Relaxed point defects in MgAu2F8 (P21/c)

Each is one defect in a periodic cell, named by the atoms that it adds and removes. Nearby atoms may have rearranged, and its site needn't be the most stable one. Unless it was free, the lattice is the bulk crystal's, which may come from another functional.

Mg in place of one F atom (Au16F63Mg9, charge -2, atomic moments summing to 1 μB), loosely relaxed in r2SCAN:
88
Lattice="0 -11.0859 0 -1.9104 -5.543 -10.0783 10.9882 -5.543 0.0047" pbc="T T T"
F -0.281 -12.18 -10.072
Mg 3.627 -10.98 -10.06
F 7.664 -20.98 -10.027
F 5.165 -17.534 -10.021
F -0.164 -6.736 -10.006
F 5.361 -12.044 -9.908
F 2.492 -18.203 -9.665
F 8.035 -12.713 -9.666
F 8.053 -18.345 -9.552
F 2.65 -12.561 -9.597
Au 0.889 -12.983 -8.568
Au 6.467 -12.713 -8.452
Au 0.934 -7.237 -8.483
Mg 8.406 -19.944 -8.396
Au 6.244 -18.098 -8.354
F -1.591 -5.051 -8.419
F 3.236 -16.056 -8.2
F 3.569 -10.359 -8.2
F 8.875 -16.253 -8.147
F 5.862 -15.423 -7.934
F -0.949 -13.574 -7.759
F 0.529 -10.178 -7.841
F 6.384 -9.997 -7.741
F -0.607 -7.364 -7.351
F 4.942 -12.738 -7.298
F 4.675 -7.11 -7.107
F 2.006 -13.646 -6.971
F 7.549 -13.376 -6.957
F 2.024 -7.757 -6.966
F 7.556 -19.003 -6.822
Au 4.381 -15.501 -6.712
Au -0.995 -10.06 -6.696
Au 4.691 -9.856 -6.659
Au 9.183 -10.533 -6.299
F 8.417 -15.486 -5.515
F 3.023 -9.84 -5.533
F 2.914 -15.627 -5.42
F 5.588 -14.968 -5.275
F 0.182 -9.428 -5.278
F 0.127 -4.007 -5.219
Mg 1.681 -14.08 -5.103
F 5.744 -9.324 -5.068
Mg 1.86 -8.327 -5.079
Mg 7.279 -13.925 -5.04
F 3.443 -12.975 -4.879
F 8.999 -18.209 -4.846
F 8.982 -12.897 -4.838
F 0.724 -12.334 -4.778
Mg 7.376 -8.267 -4.831
F 3.506 -7.263 -4.759
F 6.155 -12.326 -4.705
F 0.704 -6.795 -4.646
F 6.238 -6.646 -4.581
F 8.306 -9.934 -4.54
Au 10.263 -17.687 -3.472
Au 4.6 -12.243 -3.493
Au 10.141 -12.165 -3.443
Au 4.69 -6.595 -3.366
F 7.063 -14.396 -3.183
F 1.587 -8.834 -3.186
F 1.513 -3.315 -3.093
F 4.14 -14.879 -2.755
F 4.225 -9.287 -2.783
F 7.114 -8.372 -2.825
F 9.856 -14.803 -2.706
F 9.792 -9.074 -2.433
F 3.093 -12.115 -2.322
F 8.643 -11.994 -2.268
F 3.181 -6.555 -2.194
F 8.876 -6.378 -2.169
F 0.492 -11.628 -2.05
F 5.671 -11.522 -2.027
F 0.254 -5.934 -2.007
F 5.802 -5.923 -1.918
Au 2.67 -9.398 -1.68
Au 8.241 -14.854 -1.55
Au 2.617 -3.876 -1.596
Au 8.164 -9.28 -1.464
F 1.09 -9.528 -0.529
F 6.496 -9.408 -0.43
F 1.059 -3.957 -0.381
F 6.614 -3.857 -0.346
Mg 0.08 -11.228 -0.179
F 3.749 -10.023 -0.184
Mg 5.446 -11.04 -0.069
F 9.26 -10.159 -0.105
F 3.807 -4.412 -0.149
Mg 0.002 -5.617 -0.039
